Relaxed structures from a DFT study of these cases:
- (3-aminopropyl)triethoxysilane adsorbed on methylated amorphous SiO2 (a model of SiOCH), with 2.8 Si-CH3 and 1.4 OH per nm²
- the reaction O-H* + APTES → O-Si(OEt)2(C3H8N)* + EtOH (APTES = (3-aminopropyl)triethoxysilane) on methylated amorphous SiO2 (a model of SiOCH), with 2.8 Si-CH3 and 1.4 OH per nm²
- the reaction APTES → C9H22NO3Si* + H* (by N-H scission, opening one of the surface's Si-O bonds; APTES = (3-aminopropyl)triethoxysilane) on methylated amorphous SiO2 (a model of SiOCH), with 2.8 Si-CH3 and 1.4 OH per nm²
- the reaction OH* + APTES → C9H22NO3Si* + H2O (APTES = (3-aminopropyl)triethoxysilane) on methylated amorphous SiO2 (a model of SiOCH), with 2.8 Si-CH3 and 1.4 OH per nm²

They can include metastable forms and reference structures, such as a clean host or a free molecule. Learned potentials proposed many of the starting structures, and made any amorphous part.

A slab (C11H37NO58Si30), relaxed in r2SCAN+rVV10 with the first 34 atoms held:
137
Lattice="12.0481 0 0 -0.1842 12.0409 0 0 0 35" pbc="T T F"
H 6.495 8.504 6
H 1.397 2.37 6.221
H 5.891 4.253 6.189
H 11.44 11.547 6.236
O 0.269 11.59 6.618
O 0.771 2.226 6.933
O 8.161 3.645 7.092
H 10.634 4.226 7.212
Si 6.606 3.958 7.436
Si 6.571 8.685 7.449
Si 0.771 0.764 7.654
O 7.192 10.182 7.744
H 2.94 4.14 7.884
Si 9.444 3.98 8.027
O 5.941 2.668 8.148
O 7.549 7.546 8.092
O 5.076 8.57 8.086
O 2.237 0.405 8.21
O 6.488 5.182 8.481
O 9.145 0.083 8.704
O 11.695 0.874 8.784
O 9.067 5.368 8.81
O 3.884 10.753 8.875
O 9.703 2.679 8.951
Si 7.654 6.183 8.968
Si 7.948 10.878 9
Si 3.326 0.06 9.346
Si 10.2 1.178 9.301
Si 4.285 9.267 9.312
O 8.806 9.659 9.647
O 2.968 8.441 9.835
O 6.863 11.426 10.101
O 5.329 9.28 10.562
O 2.308 11.819 10.685
Si 3.016 4.295 9.33
O 3.022 5.891 9.463
O 4.476 1.162 9.663
Si 5.369 2.514 9.67
O 4.382 3.741 9.992
O 1.8 3.598 10.149
O 7.305 6.467 10.515
Si 2.853 7.021 10.573
O 6.546 2.636 10.8
O 10.327 1.087 10.905
Si 9.201 9.484 11.212
O 1.407 6.785 11.273
O 10.68 10.031 11.471
O 11.734 3.25 11.557
O 4.135 7.032 11.582
Si 1.305 3.31 11.667
O 9.019 7.97 11.722
Si 7.091 11.468 11.715
Si 10.477 2.318 11.947
O 9.051 3.148 11.894
Si 4.967 8.402 11.918
O 7.932 0.848 12.047
Si 7.58 2.413 12.033
Si 7.672 7.096 11.95
Si 2.008 0.293 12.133
O 8.173 10.35 12.098
O 1.98 1.927 12.213
O 0.317 11.835 12.328
O 6.407 7.968 12.519
O 1.7 4.572 12.638
Si 1.161 6.114 12.735
Si 11.432 10.612 12.777
O 5.864 11.274 12.75
O 3.975 9.248 12.869
O 7.995 5.966 13.033
O 11.697 6.112 13.33
O 0.271 9.356 13.276
O 2.736 11.613 13.262
O 10.78 1.799 13.435
O 7.049 2.758 13.526
H 9.201 3.89 13.742
O 1.929 7.169 13.722
O 10.393 11.237 13.866
Si 3.35 10.277 13.959
Si 1.133 8.475 14.326
Si 5.954 11.26 14.416
Si 10.297 0.681 14.507
O 9.155 4.283 14.626
Si 8.497 5.778 14.571
H 7.06 9.132 14.726
O 8.739 0.995 14.772
H 8.27 10.412 14.754
O 6.195 0.74 14.942
Si 7.362 1.865 14.896
Si 11.304 6.457 14.908
O 9.717 6.81 14.942
O 2.257 9.492 14.879
O 4.525 10.709 14.954
C 7.264 10.148 15.068
H 6.213 5.555 15.428
O 0.058 7.835 15.354
C 7.111 6.093 15.734
H 6.879 7.16 15.73
H 11.427 4.149 15.793
O 11.14 0.849 15.86
H 0.883 5.054 16.038
C 11.84 5.123 16.047
H 10.378 9.28 16.078
H 7.215 10.165 16.161
C 7.252 2.797 16.471
H 6.431 3.513 16.455
H 8.177 3.313 16.715
H 7.36 5.811 16.757
N 10.414 9.945 16.841
H 11.535 5.359 17.069
H 9.466 10.107 17.159
H 7.038 2.066 17.252
Si 10.962 0.835 17.476
H 0.171 9.177 17.497
H 0.789 11.598 17.75
O 9.405 0.421 17.814
O 11.194 2.408 17.891
C 11.246 9.434 17.924
H 6.862 0.063 18.367
H 1.183 4.058 18.399
H 10.854 8.517 18.393
C -0.058 11.814 18.413
C 8.782 0.758 19.046
H 1.627 2.45 18.973
C 11.444 10.499 18.989
H 8.532 1.826 19.051
H 0.538 0.376 19.228
C 11.575 2.915 19.158
C 0.989 3.313 19.17
H 7.616 10.894 19.249
C 7.355 11.953 19.21
H 10.943 3.785 19.366
H 10.492 10.678 19.504
H 0.083 10.106 19.746
H 9.466 0.582 19.888
H 11.378 2.183 19.953
H 7.011 0.173 20.13
H 1.263 3.733 20.14

A slab (C11H37NO58Si30), relaxed in r2SCAN+rVV10 with the first 34 atoms held:
137
Lattice="12.0481 0 0 -0.1842 12.0409 0 0 0 35" pbc="T T F"
H 6.495 8.504 6
H 1.397 2.37 6.221
H 5.891 4.253 6.189
H 11.44 11.547 6.236
O 0.269 11.59 6.618
O 0.771 2.226 6.933
O 8.161 3.645 7.092
H 10.634 4.226 7.212
Si 6.606 3.958 7.436
Si 6.571 8.685 7.449
Si 0.771 0.764 7.654
O 7.192 10.182 7.744
H 2.94 4.14 7.884
Si 9.444 3.98 8.027
O 5.941 2.668 8.148
O 7.549 7.546 8.092
O 5.076 8.57 8.086
O 2.237 0.405 8.21
O 6.488 5.182 8.481
O 9.145 0.083 8.704
O 11.695 0.874 8.784
O 9.067 5.368 8.81
O 3.884 10.753 8.875
O 9.703 2.679 8.951
Si 7.654 6.183 8.968
Si 7.948 10.878 9
Si 3.326 0.06 9.346
Si 10.2 1.178 9.301
Si 4.285 9.267 9.312
O 8.806 9.659 9.647
O 2.968 8.441 9.835
O 6.863 11.426 10.101
O 5.329 9.28 10.562
O 2.308 11.819 10.685
Si 3.018 4.298 9.33
O 3.016 5.893 9.467
O 4.473 1.164 9.662
Si 5.367 2.514 9.67
O 4.386 3.746 9.99
O 1.805 3.595 10.147
O 7.306 6.463 10.517
Si 2.851 7.023 10.579
O 6.535 2.625 10.811
O 10.326 1.09 10.903
Si 9.201 9.479 11.213
O 1.408 6.788 11.285
O 11.73 3.267 11.534
O 10.68 10.026 11.48
O 4.135 7.034 11.584
Si 1.302 3.316 11.663
O 9.016 7.966 11.721
Si 7.094 11.468 11.714
Si 10.467 2.343 11.919
O 9.039 3.162 11.859
Si 4.968 8.403 11.919
Si 7.58 2.415 12.036
Si 7.671 7.089 11.955
Si 2.003 0.294 12.131
O 7.934 0.848 12.065
O 8.177 10.351 12.096
O 1.966 1.928 12.213
O 0.313 11.833 12.335
O 6.408 7.968 12.518
O 1.699 4.572 12.638
Si 1.166 6.117 12.749
O 5.865 11.265 12.744
Si 11.427 10.61 12.786
O 3.977 9.251 12.87
O 7.987 5.962 13.043
O 0.265 9.361 13.299
O 2.735 11.618 13.261
O 10.757 1.833 13.409
O 11.71 6.113 13.357
O 7.08 2.764 13.539
O 1.937 7.176 13.731
H 9.228 3.898 13.764
O 10.39 11.251 13.874
Si 3.352 10.282 13.958
Si 1.135 8.475 14.342
Si 5.964 11.249 14.408
Si 10.323 0.715 14.491
O 9.171 4.293 14.644
Si 8.505 5.787 14.581
H 7.072 9.12 14.702
H 8.277 10.4 14.74
O 8.778 1.021 14.843
O 6.226 0.731 14.924
Si 7.378 1.872 14.911
Si 11.304 6.467 14.934
O 9.72 6.832 14.916
O 2.262 9.499 14.882
O 4.527 10.722 14.951
C 7.271 10.133 15.055
O 0.069 7.841 15.381
H 6.264 5.472 15.525
H 1.819 0.576 15.738
H 11.485 4.148 15.744
H 6.837 7.129 15.722
O 11.25 0.9 15.781
C 7.136 6.08 15.767
C 11.811 5.13 16.085
H 7.226 10.135 16.148
H 0.851 5.125 16.192
H 4.101 1.277 16.414
C 7.204 2.773 16.497
H 6.246 3.293 16.551
H 8.006 3.479 16.69
H 11.819 10.105 16.671
C 2.138 0.5 16.786
H 7.444 5.868 16.792
H 2.904 2.507 16.87
H 10.102 10.347 16.861
H 2.301 11.516 16.956
C 3.247 1.488 17.06
H 11.378 5.325 17.07
H 9.861 8.069 17.074
Si 11.546 0.341 17.298
H 7.21 2.015 17.285
C 11.069 10.559 17.334
H 10.185 2.937 17.547
O 1.03 0.767 17.65
N 9.964 7.751 18.032
H 3.567 1.421 18.101
H -0.033 8.032 18.095
O 10.564 1.075 18.364
C 10.525 2.501 18.494
H 9.122 8.036 18.522
H 11.536 2.876 18.687
C 11.135 8.37 18.652
C 11.147 9.9 18.714
H 0.016 10.215 19.226
H 10.315 10.251 19.334
H 8.587 2.493 19.426
C 9.59 2.876 19.617
H 9.535 3.962 19.709
H 11.229 7.967 19.665
H 9.942 2.464 20.564

A slab (C13H43NO59Si30), relaxed in r2SCAN+rVV10 with the first 34 atoms held:
146
Lattice="12.0481 0 0 -0.1842 12.0409 0 0 0 35" pbc="T T F"
H 6.495 8.504 6
H 1.397 2.37 6.221
H 5.891 4.253 6.189
H 11.44 11.547 6.236
O 0.269 11.59 6.618
O 0.771 2.226 6.933
O 8.161 3.645 7.092
H 10.634 4.226 7.212
Si 6.606 3.958 7.436
Si 6.571 8.685 7.449
Si 0.771 0.764 7.654
O 7.192 10.182 7.744
H 2.94 4.14 7.884
Si 9.444 3.98 8.027
O 5.941 2.668 8.148
O 7.549 7.546 8.092
O 5.076 8.57 8.086
O 2.237 0.405 8.21
O 6.488 5.182 8.481
O 9.145 0.083 8.704
O 11.695 0.874 8.784
O 9.067 5.368 8.81
O 3.884 10.753 8.875
O 9.703 2.679 8.951
Si 7.654 6.183 8.968
Si 7.948 10.878 9
Si 3.326 0.06 9.346
Si 10.2 1.178 9.301
Si 4.285 9.267 9.312
O 8.806 9.659 9.647
O 2.968 8.441 9.835
O 6.863 11.426 10.101
O 5.329 9.28 10.562
O 2.308 11.819 10.685
Si 2.931 4.256 9.309
O 4.448 1.18 9.646
Si 5.308 2.544 9.643
O 2.754 5.83 9.598
O 1.744 3.329 9.908
O 4.326 3.78 9.964
O 7.315 6.456 10.518
Si 2.962 7.021 10.636
O 6.451 2.662 10.776
O 10.294 1.149 10.923
Si 9.164 9.515 11.251
Si 1.257 3.16 11.444
O 11.691 3.308 11.379
O 4.367 6.996 11.434
O 8.928 3.276 11.625
O 1.769 6.868 11.743
O 9.038 7.976 11.69
O 10.587 10.07 11.742
Si 7.063 11.541 11.711
Si 10.359 2.512 11.821
Si 7.718 7.078 11.945
Si 5.061 8.394 11.917
Si 7.519 2.52 11.97
Si 1.934 0.23 12.113
O 7.865 0.943 12.084
O 1.89 1.849 12.137
O 8.073 10.357 12.087
H 1.195 8.24 12.19
O 1.902 4.342 12.309
O 0.226 11.88 12.387
O 6.49 7.983 12.543
O 0.946 9.049 12.673
O 5.801 11.365 12.709
O 4.03 9.156 12.911
Si 1.67 5.772 12.985
O 8.063 5.949 13.025
Si 11.099 10.971 12.992
O 2.743 11.604 13.196
O 10.533 2.341 13.425
O 6.999 2.978 13.434
O 0.164 5.839 13.579
O 9.887 11.865 13.579
H 3.755 4.028 13.909
Si 3.373 10.284 13.901
N 2.922 5.937 14.108
H 9.686 3.903 14.215
Si 0.778 9.16 14.273
O 11.629 10.237 14.347
Si 5.918 11.432 14.368
Si 10.108 1.163 14.479
Si 8.704 5.923 14.522
O 10.015 6.901 14.547
C 3.509 4.731 14.709
H 3.009 6.767 14.676
H 7.178 9.407 14.669
O 6.108 0.939 14.828
O 2.228 9.621 14.841
H 8.282 10.772 14.786
Si 7.161 2.18 14.87
O 9.182 4.406 14.872
Si 11.553 6.527 14.914
O 4.527 10.786 14.902
O 8.64 1.512 15.038
C 7.289 10.423 15.053
H 4.455 5.008 15.183
O 0.374 7.88 15.153
H 1.58 4.008 15.278
H 2.843 1.936 15.357
O 11.192 0.972 15.633
H 6.494 6.088 15.585
C 2.579 4.065 15.722
C 7.488 6.494 15.778
H 7.418 7.582 15.754
H 7.199 10.396 16.142
H 11.638 1.642 16.191
C 2.98 2.656 16.173
H 5.947 3.874 16.203
H 11.48 4.477 16.294
H 4.046 2.609 16.425
C 6.767 3.176 16.363
C 11.634 5.541 16.465
H 2.485 4.729 16.589
H 1.155 11.716 16.634
H 7.639 3.733 16.695
H 2.901 11.42 16.724
H 7.788 6.204 16.786
H 0.541 5.672 16.971
H 10.846 5.887 17.139
H 6.468 2.486 17.156
C 1.995 11.545 17.319
O 0.453 2.444 17.423
H 1.641 9.44 17.525
Si 2.059 2.167 17.705
H 10.641 3.019 18.013
O 2.351 0.641 18.184
C 1.738 10.32 18.163
H 10.843 0.544 18.365
C 11.527 2.581 18.479
H 0.819 10.435 18.741
H 2.565 10.158 18.857
O 2.432 3.126 18.971
C 11.196 1.25 19.118
H 11.913 3.292 19.214
H 4.401 3.702 19.168
H 0.024 0.825 19.61
H 4.058 2.027 19.64
C 3.674 3.053 19.671
H 10.41 1.385 19.863
C 3.468 3.497 21.1
H 3.079 4.515 21.131
H 2.756 2.84 21.601
H 4.411 3.469 21.649

A slab (C13H41NO58Si30), relaxed in r2SCAN+rVV10 with the first 34 atoms held:
143
Lattice="12.0481 0 0 -0.1842 12.0409 0 0 0 35" pbc="T T F"
H 6.495 8.504 6
H 1.397 2.37 6.221
H 5.891 4.253 6.189
H 11.44 11.547 6.236
O 0.269 11.59 6.618
O 0.771 2.226 6.933
O 8.161 3.645 7.092
H 10.634 4.226 7.212
Si 6.606 3.958 7.436
Si 6.571 8.685 7.449
Si 0.771 0.764 7.654
O 7.192 10.182 7.744
H 2.94 4.14 7.884
Si 9.444 3.98 8.027
O 5.941 2.668 8.148
O 7.549 7.546 8.092
O 5.076 8.57 8.086
O 2.237 0.405 8.21
O 6.488 5.182 8.481
O 9.145 0.083 8.704
O 11.695 0.874 8.784
O 9.067 5.368 8.81
O 3.884 10.753 8.875
O 9.703 2.679 8.951
Si 7.654 6.183 8.968
Si 7.948 10.878 9
Si 3.326 0.06 9.346
Si 10.2 1.178 9.301
Si 4.285 9.267 9.312
O 8.806 9.659 9.647
O 2.968 8.441 9.835
O 6.863 11.426 10.101
O 5.329 9.28 10.562
O 2.308 11.819 10.685
Si 3.019 4.297 9.331
O 3.014 5.892 9.469
O 4.473 1.164 9.661
Si 5.37 2.513 9.672
O 4.388 3.745 9.991
O 1.806 3.597 10.153
O 7.304 6.46 10.517
Si 2.846 7.023 10.579
O 6.536 2.618 10.817
O 10.325 1.087 10.903
Si 9.196 9.478 11.214
O 1.402 6.789 11.284
O 11.726 3.26 11.538
O 10.673 10.025 11.48
O 4.128 7.034 11.586
Si 1.297 3.316 11.666
O 9.015 7.964 11.719
Si 7.091 11.469 11.715
Si 10.467 2.332 11.929
O 9.041 3.156 11.867
Si 4.965 8.402 11.918
Si 7.584 2.408 12.043
Si 7.671 7.088 11.952
Si 1.996 0.293 12.127
O 7.943 0.842 12.07
O 8.161 10.34 12.097
O 1.961 1.928 12.219
O 0.305 11.834 12.317
O 6.403 7.96 12.517
O 1.684 4.575 12.645
Si 1.153 6.122 12.749
O 5.852 11.285 12.736
Si 11.414 10.619 12.786
O 3.977 9.253 12.869
O 7.998 5.963 13.04
O 0.256 9.37 13.302
O 2.722 11.615 13.258
O 10.757 1.826 13.42
O 11.694 6.122 13.359
O 7.088 2.754 13.548
O 1.921 7.179 13.732
H 9.225 3.886 13.775
O 10.378 11.263 13.864
Si 3.346 10.284 13.954
Si 1.124 8.485 14.343
Si 5.953 11.259 14.401
Si 10.332 0.722 14.533
Si 8.496 5.78 14.581
H 7.06 9.123 14.633
O 9.157 4.287 14.651
H 8.259 10.404 14.749
H 0.985 1.161 14.751
O 6.227 0.733 14.937
O 8.782 1.014 14.889
Si 7.383 1.868 14.926
Si 11.299 6.475 14.937
O 2.265 9.492 14.879
O 4.518 10.732 14.944
O 9.711 6.814 14.955
C 7.248 10.122 15.028
O 0.063 7.847 15.388
H 6.224 5.507 15.455
C 0.705 0.739 15.72
C 7.104 6.085 15.741
H 6.837 7.144 15.71
H 0.775 11.709 15.693
H 11.438 4.158 15.784
N 11.309 0.939 15.898
H 0.878 5.08 16.081
C 11.834 5.131 16.073
H 7.179 10.08 16.118
H 9.909 9.376 16.376
C 7.215 2.788 16.504
H 6.315 3.404 16.518
H 2.593 1.178 16.589
H 10.989 0.461 16.734
H 1.439 2.509 16.679
H 8.079 3.409 16.722
C 1.546 1.425 16.789
H 7.365 5.838 16.77
H 4.432 9.341 17.025
H 11.511 5.345 17.095
H 7.111 2.04 17.293
H 2.075 8.647 17.428
C 9.724 9.324 17.45
H 9.207 8.384 17.659
H 9.069 10.151 17.735
H 11.677 8.567 17.93
O 11.665 10.637 17.885
C 4.122 8.976 18.004
H 4.361 7.913 18.079
O 2.348 10.588 18.073
C 1.19 1.021 18.226
C 2.639 9.195 18.191
C 11.023 9.4 18.212
H 0.212 1.434 18.499
Si 0.95 11.249 18.603
H 4.688 9.511 18.77
H 1.903 1.484 18.917
H 2.314 8.828 19.174
H 10.856 9.356 19.293
O 0.763 10.921 20.2
H 2.782 10.933 20.683
C 1.804 11.075 21.159
H 1.959 0.057 21.555
H 1.652 9.055 21.886
C 1.607 10.074 22.275
H 0.635 10.217 22.747
H 2.384 10.19 23.034

A slab (C13H41NO58Si30), relaxed in r2SCAN+rVV10 with the first 34 atoms held:
143
Lattice="12.0481 0 0 -0.1842 12.0409 0 0 0 35" pbc="T T F"
H 6.495 8.504 6
H 1.397 2.37 6.221
H 5.891 4.253 6.189
H 11.44 11.547 6.236
O 0.269 11.59 6.618
O 0.771 2.226 6.933
O 8.161 3.645 7.092
H 10.634 4.226 7.212
Si 6.606 3.958 7.436
Si 6.571 8.685 7.449
Si 0.771 0.764 7.654
O 7.192 10.182 7.744
H 2.94 4.14 7.884
Si 9.444 3.98 8.027
O 5.941 2.668 8.148
O 7.549 7.546 8.092
O 5.076 8.57 8.086
O 2.237 0.405 8.21
O 6.488 5.182 8.481
O 9.145 0.083 8.704
O 11.695 0.874 8.784
O 9.067 5.368 8.81
O 3.884 10.753 8.875
O 9.703 2.679 8.951
Si 7.654 6.183 8.968
Si 7.948 10.878 9
Si 3.326 0.06 9.346
Si 10.2 1.178 9.301
Si 4.285 9.267 9.312
O 8.806 9.659 9.647
O 2.968 8.441 9.835
O 6.863 11.426 10.101
O 5.329 9.28 10.562
O 2.308 11.819 10.685
Si 3.019 4.297 9.331
O 3.015 5.892 9.468
O 4.473 1.164 9.662
Si 5.369 2.513 9.671
O 4.387 3.745 9.991
O 1.806 3.597 10.152
O 7.306 6.461 10.517
Si 2.847 7.023 10.579
O 6.536 2.62 10.815
O 10.323 1.087 10.903
Si 9.197 9.481 11.214
O 1.402 6.789 11.282
O 11.727 3.258 11.537
O 10.673 10.029 11.482
O 4.13 7.033 11.585
Si 1.296 3.315 11.666
O 9.017 7.966 11.72
Si 7.09 11.468 11.714
Si 10.466 2.331 11.929
O 9.04 3.156 11.868
Si 4.966 8.402 11.918
Si 7.582 2.409 12.042
Si 7.672 7.09 11.952
Si 1.999 0.293 12.128
O 7.938 0.843 12.071
O 8.163 10.343 12.097
O 1.964 1.929 12.219
O 0.308 11.834 12.322
O 6.404 7.961 12.517
O 1.681 4.575 12.644
Si 1.151 6.122 12.747
O 5.852 11.279 12.736
Si 11.415 10.621 12.789
O 3.976 9.252 12.869
O 8 5.966 13.041
O 0.252 9.37 13.305
O 2.727 11.616 13.259
O 10.757 1.827 13.42
O 11.692 6.127 13.355
O 7.083 2.757 13.546
O 1.92 7.179 13.731
H 9.213 3.884 13.776
O 10.381 11.266 13.87
Si 3.348 10.282 13.955
Si 1.124 8.484 14.343
Si 5.955 11.257 14.401
Si 10.328 0.727 14.536
Si 8.496 5.781 14.582
O 9.154 4.286 14.652
H 7.064 9.124 14.653
H 8.264 10.407 14.737
H 0.981 1.142 14.769
O 6.221 0.734 14.931
O 8.776 1.016 14.884
Si 7.377 1.869 14.923
Si 11.301 6.473 14.936
O 2.263 9.494 14.879
O 4.522 10.725 14.945
O 9.712 6.811 14.962
C 7.256 10.129 15.032
H 6.216 5.517 15.438
O 0.065 7.845 15.39
C 0.693 0.751 15.749
C 7.098 6.086 15.736
H 6.838 7.147 15.713
H 11.451 4.15 15.756
H 0.768 11.723 15.76
N 11.294 0.951 15.907
H 0.886 5.077 16.068
C 11.842 5.122 16.06
H 7.2 10.103 16.123
H 9.94 9.472 16.413
C 7.204 2.785 16.503
H 6.298 3.39 16.519
H 2.57 1.228 16.624
H 10.964 0.493 16.749
H 1.409 2.556 16.657
H 8.062 3.414 16.722
C 1.52 1.477 16.804
H 7.349 5.828 16.766
H 11.516 5.318 17.084
H 4.513 9.556 17.185
H 7.109 2.032 17.289
H 2.185 8.728 17.437
C 9.769 9.317 17.479
H 9.34 8.321 17.608
H 9.046 10.055 17.833
H 11.781 8.694 17.891
O 11.596 10.754 18.011
C 4.161 9.189 18.149
O 2.289 10.686 18.069
C 2.658 9.317 18.231
C 11.065 9.445 18.241
C 1.15 1.119 18.251
H 4.46 8.144 18.259
H 0.168 1.535 18.5
Si 0.921 11.354 18.66
H 1.856 1.607 18.932
H 4.64 9.771 18.94
H 2.286 8.94 19.194
H 10.911 9.304 19.316
O 0.81 11.04 20.268
H 2.812 10.851 20.777
C 1.881 11.27 21.179
H 2.218 0.309 21.299
H 1.413 9.56 22.395
C 1.543 10.637 22.508
H 0.616 11.054 22.902
H 2.341 10.816 23.23

A slab (C13H43NO59Si30), relaxed in r2SCAN+rVV10 with the first 34 atoms held:
146
Lattice="12.0481 0 0 -0.1842 12.0409 0 0 0 35" pbc="T T F"
H 6.495 8.504 6
H 1.397 2.37 6.221
H 5.891 4.253 6.189
H 11.44 11.547 6.236
O 0.269 11.59 6.618
O 0.771 2.226 6.933
O 8.161 3.645 7.092
H 10.634 4.226 7.212
Si 6.606 3.958 7.436
Si 6.571 8.685 7.449
Si 0.771 0.764 7.654
O 7.192 10.182 7.744
H 2.94 4.14 7.884
Si 9.444 3.98 8.027
O 5.941 2.668 8.148
O 7.549 7.546 8.092
O 5.076 8.57 8.086
O 2.237 0.405 8.21
O 6.488 5.182 8.481
O 9.145 0.083 8.704
O 11.695 0.874 8.784
O 9.067 5.368 8.81
O 3.884 10.753 8.875
O 9.703 2.679 8.951
Si 7.654 6.183 8.968
Si 7.948 10.878 9
Si 3.326 0.06 9.346
Si 10.2 1.178 9.301
Si 4.285 9.267 9.312
O 8.806 9.659 9.647
O 2.968 8.441 9.835
O 6.863 11.426 10.101
O 5.329 9.28 10.562
O 2.308 11.819 10.685
Si 3.004 4.33 9.311
O 3.06 5.922 9.487
O 4.468 1.162 9.653
Si 5.337 2.523 9.657
O 1.752 3.605 10.024
O 4.352 3.746 9.992
O 7.344 6.468 10.532
Si 2.889 7.028 10.63
O 6.481 2.632 10.809
O 10.292 1.09 10.912
Si 9.216 9.523 11.211
O 11.651 3.292 11.335
Si 1.216 3.327 11.527
O 1.597 6.659 11.499
O 10.679 10.114 11.482
O 4.214 7.076 11.614
O 8.974 3.231 11.7
O 9.064 8.007 11.715
Si 7.107 11.52 11.712
Si 10.394 2.432 11.826
Si 7.557 2.482 12.005
Si 7.737 7.111 11.959
Si 5.025 8.461 11.951
Si 2.006 0.336 12.107
O 7.918 0.91 12.097
O 1.903 1.95 12.09
O 8.169 10.381 12.087
O 0.343 11.854 12.415
O 6.465 7.982 12.535
O 1.613 4.457 12.562
O 5.877 11.327 12.744
Si 11.303 10.76 12.828
O 4.061 9.31 12.937
O 8.125 6.012 13.062
Si 1.558 6.06 13.079
O 2.848 11.76 13.2
H 3.947 5.923 13.268
O 10.677 2.096 13.379
O 7.079 2.904 13.499
H 3.473 3.577 13.618
O 1.874 7.632 13.649
O -0.077 9.536 13.611
O 10.184 11.521 13.728
Si 3.397 10.419 13.942
N 3.256 5.635 13.969
O 0.207 5.844 14.023
H 9.88 3.951 14.185
Si 1.056 8.747 14.438
Si 5.994 11.37 14.405
Si 10.301 0.933 14.457
C 3.568 4.26 14.459
Si 8.733 5.875 14.572
H 3.358 6.309 14.725
H 7.151 9.269 14.674
H 4.609 4.242 14.795
O 9.261 4.346 14.811
O 9.986 6.893 14.815
H 8.318 10.579 14.765
O 6.266 0.862 14.89
Si 7.363 2.059 14.895
O 2.201 9.819 14.858
O 8.814 1.31 14.967
O 4.56 10.848 14.964
C 7.315 10.277 15.059
H 1.596 4.019 15.249
H 2.417 1.735 15.278
Si 11.522 6.581 15.288
O 11.383 0.847 15.635
C 2.626 3.873 15.584
H 6.498 5.674 15.576
O 0.252 7.992 15.634
H 7.13 7.321 15.683
C 7.393 6.266 15.776
C 2.809 2.419 16.038
H 3.875 2.172 16.136
H 7.255 10.249 16.149
H 11.647 1.557 16.25
C 7.04 2.984 16.45
H 6.055 3.453 16.448
H 2.786 4.557 16.428
H 11.219 4.54 16.62
H 1.437 11.572 16.626
H 7.791 3.733 16.675
C 11.563 5.554 16.816
H 7.697 6.091 16.809
H 0.525 5.495 17.226
H 7.038 2.242 17.253
O 0.419 2.414 17.535
H 9.857 2.88 17.567
H 10.918 5.998 17.579
H 3.356 10.362 17.618
Si 2.038 2.105 17.694
H 1.897 9.362 17.69
C 1.519 11.469 17.713
H 10.103 1.206 18.078
C 2.366 10.273 18.068
H 0.502 11.363 18.108
O 2.29 0.61 18.284
C 10.215 2.248 18.383
C 11.653 2.569 18.714
H 4.932 1.71 18.81
O 2.619 3.144 18.808
H 5.275 3.443 18.964
H 11.757 3.601 19.061
H 2.473 10.191 19.151
H 9.583 2.426 19.255
H -0.022 1.908 19.504
C 4.879 2.568 19.483
C 3.451 2.808 19.918
H 5.515 2.362 20.347
H 3.052 1.922 20.421
H 3.392 3.651 20.611

A slab (C4H20O56Si29), relaxed in r2SCAN+rVV10 with the first 34 atoms held:
109
Lattice="12.0481 0 0 -0.1842 12.0409 0 0 0 35" pbc="T T F"
H 6.495 8.504 6
H 1.397 2.37 6.221
H 5.891 4.253 6.189
H 11.44 11.547 6.236
O 0.269 11.59 6.618
O 0.771 2.226 6.933
O 8.161 3.645 7.092
H 10.634 4.226 7.212
Si 6.606 3.958 7.436
Si 6.571 8.685 7.449
Si 0.771 0.764 7.654
O 7.192 10.182 7.744
H 2.94 4.14 7.884
Si 9.444 3.98 8.027
O 5.941 2.668 8.148
O 7.549 7.546 8.092
O 5.076 8.57 8.086
O 2.237 0.405 8.21
O 6.488 5.182 8.481
O 9.145 0.083 8.704
O 11.695 0.874 8.784
O 9.067 5.368 8.81
O 3.884 10.753 8.875
O 9.703 2.679 8.951
Si 7.654 6.183 8.968
Si 7.948 10.878 9
Si 3.326 0.06 9.346
Si 10.2 1.178 9.301
Si 4.285 9.267 9.312
O 8.806 9.659 9.647
O 2.968 8.441 9.835
O 6.863 11.426 10.101
O 5.329 9.28 10.562
O 2.308 11.819 10.685
Si 3.015 4.298 9.331
O 3.011 5.892 9.469
O 4.473 1.164 9.661
Si 5.366 2.514 9.669
O 4.384 3.745 9.99
O 1.802 3.596 10.15
O 7.306 6.463 10.516
Si 2.85 7.024 10.58
O 6.537 2.624 10.808
O 10.324 1.088 10.904
Si 9.204 9.48 11.212
O 1.407 6.794 11.289
O 11.727 3.261 11.543
O 10.683 10.025 11.478
O 4.136 7.032 11.583
Si 1.299 3.315 11.667
O 9.019 7.967 11.719
Si 7.093 11.466 11.714
Si 10.466 2.334 11.926
O 9.039 3.156 11.87
Si 4.968 8.402 11.919
Si 7.577 2.412 12.036
Si 7.674 7.091 11.951
Si 2.006 0.292 12.134
O 7.933 0.846 12.07
O 8.178 10.352 12.095
O 1.965 1.927 12.214
O 0.315 11.829 12.335
O 6.409 7.964 12.517
O 1.686 4.576 12.642
O 5.862 11.262 12.74
Si 1.157 6.123 12.751
Si 11.433 10.604 12.786
O 3.975 9.248 12.868
O 8.002 5.96 13.032
O 0.266 9.352 13.297
O 2.739 11.615 13.26
O 10.756 1.82 13.417
O 11.695 6.126 13.352
O 7.07 2.764 13.536
O 1.928 7.171 13.742
H 9.205 3.883 13.753
O 10.391 11.241 13.873
Si 3.353 10.279 13.959
Si 1.133 8.478 14.353
Si 5.965 11.243 14.406
Si 10.317 0.691 14.493
O 9.159 4.276 14.635
Si 8.496 5.773 14.574
H 7.081 9.118 14.686
H 8.283 10.398 14.732
O 6.23 0.725 14.921
O 8.784 1.043 14.858
Si 7.37 1.873 14.908
Si 11.298 6.48 14.93
O 2.265 9.497 14.882
O 4.533 10.711 14.948
O 9.708 6.806 14.953
C 7.277 10.13 15.044
H 6.229 5.461 15.437
O 0.062 7.843 15.388
H 11.464 4.153 15.664
C 7.093 6.061 15.722
H 6.801 7.112 15.674
O 11.257 0.755 15.809
C 11.822 5.109 16.042
H 0.863 5.08 16.109
H 7.236 10.122 16.136
H 11.177 1.52 16.381
C 7.196 2.779 16.492
H 6.26 3.337 16.528
H 8.021 3.455 16.698
H 7.35 5.836 16.758
H 11.431 5.256 17.051
H 7.154 2.024 17.281
